Relaxed structures: Fm-3m Cu(111) on P21/c ZrO2(110)

15 cells of Cu(111) on 2 of ZrO2(110), with [10-1] along [1-10]; the film is strained by −3.2% and −3.4% in the plane and +1.9% along its normal. The learned potential PET-MAD placed the film on the substrate, for up to three pairs of terminations. DFT then relaxed up to 6 Å on each side of the interface, with the rest of the substrate held and the rest of the film rigid, and the same atoms of each slab alone.

The strained slab of Fm-3m Cu(111) alone (Cu90), relaxed in r2SCAN+rVV10:
90
Lattice="-0.8306 7.2795 0 -10.6364 0 0 0 0 24" pbc="T T F"
Cu -9.634 0.088 6.748
Cu -5.435 0.573 6.748
Cu -1.236 1.058 6.748
Cu -7.673 1.544 6.747
Cu -3.474 2.029 6.748
Cu -9.911 2.514 6.747
Cu -5.712 3 6.748
Cu -1.513 3.485 6.748
Cu -7.95 3.97 6.748
Cu -3.751 4.455 6.748
Cu -10.188 4.941 6.748
Cu -5.989 5.426 6.748
Cu -1.79 5.911 6.748
Cu -8.227 6.397 6.748
Cu -4.027 6.882 6.748
Cu -6.828 0.409 8.84
Cu -2.629 0.894 8.84
Cu -9.066 1.379 8.84
Cu -4.867 1.865 8.84
Cu -0.668 2.35 8.84
Cu -7.105 2.835 8.84
Cu -2.906 3.321 8.84
Cu -9.343 3.806 8.84
Cu -5.144 4.291 8.84
Cu -0.945 4.777 8.84
Cu -7.382 5.262 8.84
Cu -3.183 5.747 8.84
Cu -9.62 6.232 8.84
Cu -5.421 6.718 8.84
Cu -1.222 7.203 8.84
Cu -8.266 0.248 10.941
Cu -4.066 0.733 10.941
Cu -10.504 1.218 10.941
Cu -6.304 1.704 10.941
Cu -2.105 2.189 10.941
Cu -8.542 2.674 10.941
Cu -4.343 3.16 10.941
Cu -10.78 3.645 10.941
Cu -6.581 4.13 10.941
Cu -2.382 4.616 10.941
Cu -8.819 5.101 10.941
Cu -4.62 5.586 10.941
Cu -11.057 6.072 10.941
Cu -6.858 6.557 10.941
Cu -2.659 7.042 10.941
Cu -9.659 0.083 13.036
Cu -5.46 0.569 13.036
Cu -1.261 1.054 13.036
Cu -7.698 1.539 13.036
Cu -3.499 2.024 13.036
Cu -9.936 2.51 13.036
Cu -5.737 2.995 13.036
Cu -1.538 3.48 13.036
Cu -7.975 3.966 13.036
Cu -3.776 4.451 13.036
Cu -10.213 4.936 13.036
Cu -6.014 5.421 13.036
Cu -1.815 5.907 13.036
Cu -8.252 6.392 13.036
Cu -4.053 6.877 13.036
Cu -6.865 0.4 15.106
Cu -2.666 0.885 15.106
Cu -9.103 1.37 15.106
Cu -4.904 1.856 15.106
Cu -0.705 2.341 15.106
Cu -7.142 2.826 15.106
Cu -2.942 3.311 15.106
Cu -9.38 3.797 15.106
Cu -5.181 4.282 15.106
Cu -0.981 4.767 15.106
Cu -7.419 5.253 15.106
Cu -3.219 5.738 15.106
Cu -9.657 6.223 15.106
Cu -5.457 6.709 15.106
Cu -1.258 7.194 15.106
Cu -8.265 0.238 17.182
Cu -4.066 0.723 17.182
Cu -10.503 1.208 17.182
Cu -6.303 1.694 17.182
Cu -2.104 2.179 17.182
Cu -8.542 2.664 17.182
Cu -4.342 3.149 17.182
Cu -10.78 3.635 17.182
Cu -6.58 4.12 17.182
Cu -2.381 4.605 17.182
Cu -8.818 5.091 17.182
Cu -4.619 5.576 17.182
Cu -11.056 6.061 17.182
Cu -6.857 6.547 17.182
Cu -2.658 7.032 17.182
